Relaxed structures: I-42m Cu2HgGeS4(110) on F-43m CdSe(110)

2 cells of Cu2HgGeS4(110) on 3 of CdSe(110), with [1-10] along [1-1-2]; the film is strained by +1.4% and −3.6% in the plane and +0.5% along its normal. The learned potential PET-MAD placed the film on the substrate, for up to three pairs of terminations. DFT then relaxed up to 6 Å on each side of the interface, with the rest of the substrate held and the rest of the film rigid, and the same atoms of each slab alone.

The interface (33 Cd, 24 Cu, 12 Ge, 12 Hg, 48 S and 33 Se atoms), relaxed in r2SCAN+rVV10:
162
Lattice="4.3211 6.1109 0 -8.6421 6.1109 0 0 0 60.48" pbc="T T F"
Se -2.155 1.693 7.049
Se -6.476 7.804 7.049
Se -2.155 7.804 7.049
Cd 0.005 0.479 7.781
Cd -4.316 6.59 7.781
Cd 0.005 6.59 7.781
Cd -2.156 3.071 9.274
Cd 2.165 3.071 9.274
Cd -2.156 9.182 9.274
Se -4.318 4.598 9.443
Se 0.003 4.598 9.443
Se -4.318 10.708 9.443
Se -2.156 1.574 11.511
Se -6.477 7.685 11.511
Se -2.156 7.685 11.511
Cd 0.005 0.041 11.6
Cd -4.316 6.152 11.6
Cd 0.005 6.152 11.6
Cd -2.16 3.055 13.706
Cd 2.16 3.055 13.706
Se -4.321 4.583 13.706
Se 0 4.583 13.706
Cd -2.16 9.166 13.706
Se -4.321 10.694 13.706
Cd 0 0 15.866
Se -2.161 1.528 15.866
Cd -4.321 6.111 15.866
Cd 0 6.111 15.866
Se -6.482 7.639 15.866
Se -2.161 7.639 15.866
Cd -2.16 3.055 18.027
Cd 2.16 3.055 18.027
Se -4.321 4.583 18.027
Se 0 4.583 18.027
Cd -2.16 9.166 18.027
Se -4.321 10.694 18.027
Cd 0 0 20.187
Se -2.16 1.528 20.187
Cd -4.321 6.111 20.187
Cd 0 6.111 20.187
Se -6.482 7.639 20.187
Se -2.161 7.639 20.187
Cd -2.16 3.055 22.348
Cd 2.16 3.055 22.348
Se -4.321 4.583 22.348
Se 0 4.583 22.348
Cd -2.16 9.166 22.348
Se -4.321 10.694 22.348
Cd -0.012 6.238 24.409
Se -6.546 7.589 24.436
Se -2.103 1.54 24.52
Cd -4.344 6.153 24.454
Se -2.212 7.693 24.545
Cd -4.346 12.11 24.617
Se -4.311 4.432 26.448
Cd 2.024 3.075 26.538
Se 0.011 4.784 26.602
Cd -2.014 3.119 26.652
Cd -2.249 9.199 26.757
Se -4.45 10.638 26.844
Cd -4.553 6.092 28.436
Se -6.81 7.332 28.374
Cd 0.179 6.333 28.736
Se -1.987 1.822 28.938
Se -2.302 7.568 28.901
Cd 4.025 5.857 29.236
S 1.619 4.666 30.184
Cu -6.706 8.622 30.293
S -4.525 4.511 30.379
Cu -0.809 8.431 30.479
Hg -3.349 8.422 31.504
Hg -1.526 2.513 31.6
S -3.641 11.055 31.716
S -1.5 4.981 31.872
Ge -5.771 5.452 31.918
Ge 0.655 5.397 32.067
S 0.484 7.627 32.094
S -5.788 7.693 32.05
S -4.688 4.638 33.702
S 1.894 4.604 33.719
Cu -4.616 11.564 33.74
Cu -2.543 5.441 33.824
S -0.422 1.623 33.897
Cu -6.935 8.456 33.866
Cu -0.48 8.51 33.926
S -2.58 7.717 33.964
Ge -1.51 2.406 35.778
S -1.707 4.631 35.78
Hg -5.783 5.428 35.776
Hg 0.699 5.428 35.776
S -5.832 7.962 35.779
S 0.649 7.962 35.779
Ge -3.67 8.517 35.778
S -3.868 10.742 35.78
S -0.355 1.591 37.526
S -2.515 7.702 37.526
Cu -2.561 5.441 37.731
Cu -6.879 8.495 37.732
Cu -0.397 8.495 37.732
Cu -4.721 11.552 37.731
S -4.679 4.647 37.933
S 1.803 4.647 37.933
Hg -1.462 2.373 39.679
S -1.511 4.907 39.682
Ge -5.831 5.461 39.681
Ge 0.651 5.461 39.681
S -6.028 7.686 39.683
S 0.453 7.686 39.683
Hg -3.622 8.483 39.679
S -3.672 11.017 39.682
S -4.676 4.646 41.429
S 1.806 4.646 41.429
Cu -2.558 5.439 41.635
Cu -6.882 8.496 41.634
Cu -0.4 8.496 41.634
Cu -4.718 11.55 41.635
S -0.358 1.591 41.836
S -2.518 7.702 41.836
Ge -1.51 2.406 43.584
S -1.707 4.631 43.586
Hg -5.783 5.428 43.582
Hg 0.699 5.428 43.582
S -5.832 7.962 43.585
S 0.649 7.962 43.585
Ge -3.67 8.517 43.584
S -3.868 10.742 43.586
S -0.355 1.591 45.332
S -2.515 7.702 45.332
Cu -2.561 5.441 45.537
Cu -6.879 8.495 45.538
Cu -0.397 8.495 45.538
Cu -4.721 11.552 45.537
S -4.679 4.647 45.739
S 1.803 4.647 45.739
Hg -1.462 2.373 47.485
S -1.511 4.907 47.488
Ge -5.831 5.461 47.487
Ge 0.651 5.461 47.487
S -6.028 7.686 47.489
S 0.453 7.686 47.489
Hg -3.622 8.483 47.485
S -3.672 11.017 47.488
S -4.656 4.593 49.198
S 1.825 4.593 49.198
Cu -2.593 5.516 49.385
Cu 3.889 5.516 49.385
Cu -6.843 8.42 49.516
Cu -0.361 8.42 49.516
S -0.403 1.655 49.69
S -2.564 7.765 49.69
Hg -5.9 5.828 50.938
Hg 0.582 5.828 50.938
S -1.635 4.647 51.272
S -3.796 10.758 51.272
Ge -1.514 2.394 51.557
S -5.889 8.15 51.568
S 0.593 8.15 51.568
Ge -3.675 8.505 51.557
Cu -2.342 6.078 52.661
Cu 4.139 6.078 52.661
S -0.601 1.876 53.445
S -2.762 7.987 53.445

The strained slab of I-42m Cu2HgGeS4(110) alone (24 Cu, 12 Ge, 12 Hg and 48 S atoms), relaxed in r2SCAN+rVV10:
96
Lattice="4.3211 6.1109 0 -8.6421 6.1109 0 0 0 38.4" pbc="T T F"
S -4.936 4.93 7.387
S 1.548 4.932 7.388
Cu 1.968 3.021 8.172
Cu -0.194 9.131 8.172
S -1.563 5.113 9.286
Ge -5.827 5.45 9.278
Ge 0.655 5.45 9.279
S -3.724 11.224 9.287
S -5.953 7.702 9.549
S 0.529 7.703 9.55
Hg -1.594 2.782 9.869
Hg -3.756 8.892 9.869
S -4.727 4.727 11.151
S 1.754 4.726 11.151
Cu -2.53 5.401 11.327
Cu -4.691 11.512 11.327
Cu 1.739 2.47 11.428
Cu -0.422 8.581 11.428
S -0.339 1.571 11.626
S -2.499 7.682 11.626
Ge -1.519 2.428 13.348
S -1.716 4.653 13.349
Hg -5.792 5.45 13.345
Hg 0.69 5.45 13.345
S -5.841 7.984 13.348
S 0.64 7.984 13.348
Ge -3.679 8.539 13.348
S -3.877 10.764 13.349
S -0.364 1.613 15.095
S -2.524 7.724 15.095
Cu -2.57 5.463 15.3
Cu -6.888 8.517 15.301
Cu -0.406 8.516 15.301
Cu -4.73 11.573 15.3
S -4.688 4.669 15.502
S 1.794 4.669 15.502
Hg -1.471 2.394 17.248
Hg -3.631 8.505 17.248
S -1.52 4.928 17.252
Ge -5.84 5.483 17.251
Ge 0.642 5.483 17.251
S -6.037 7.708 17.252
S 0.444 7.708 17.252
S -3.681 11.039 17.252
S -4.685 4.668 18.998
S 1.797 4.668 18.998
Cu -2.567 5.461 19.204
Cu -6.891 8.518 19.203
Cu -0.409 8.518 19.203
Cu -4.727 11.572 19.204
S -0.367 1.613 19.405
S -2.527 7.724 19.405
Ge -1.519 2.428 21.154
S -1.716 4.653 21.155
Hg -5.792 5.45 21.151
Hg 0.69 5.45 21.151
S -5.841 7.984 21.154
S 0.64 7.984 21.154
Ge -3.679 8.539 21.154
S -3.877 10.764 21.155
S -0.364 1.613 22.901
S -2.524 7.724 22.901
Cu -2.57 5.463 23.106
Cu -6.888 8.517 23.107
Cu -0.406 8.516 23.107
Cu -4.73 11.573 23.106
S -4.688 4.669 23.308
S 1.794 4.669 23.308
Hg -1.471 2.394 25.054
S -1.52 4.928 25.057
Ge -5.84 5.483 25.057
Ge 0.642 5.483 25.057
S -6.037 7.708 25.058
S 0.444 7.708 25.058
Hg -3.631 8.505 25.054
S -3.681 11.039 25.057
S -4.665 4.615 26.767
S 1.817 4.615 26.767
Cu -2.602 5.538 26.954
Cu 3.88 5.538 26.954
Cu -6.852 8.442 27.085
Cu -0.37 8.442 27.085
S -0.412 1.676 27.259
S -2.573 7.787 27.259
Hg 0.573 5.85 28.507
Hg -5.909 5.85 28.507
S -1.644 4.668 28.842
S -3.804 10.779 28.842
Ge -1.524 2.416 29.126
S -5.898 8.172 29.137
S 0.584 8.172 29.137
Ge -3.684 8.527 29.126
Cu -2.351 6.1 30.23
Cu 4.13 6.1 30.23
S -0.61 1.898 31.014
S -2.771 8.009 31.014
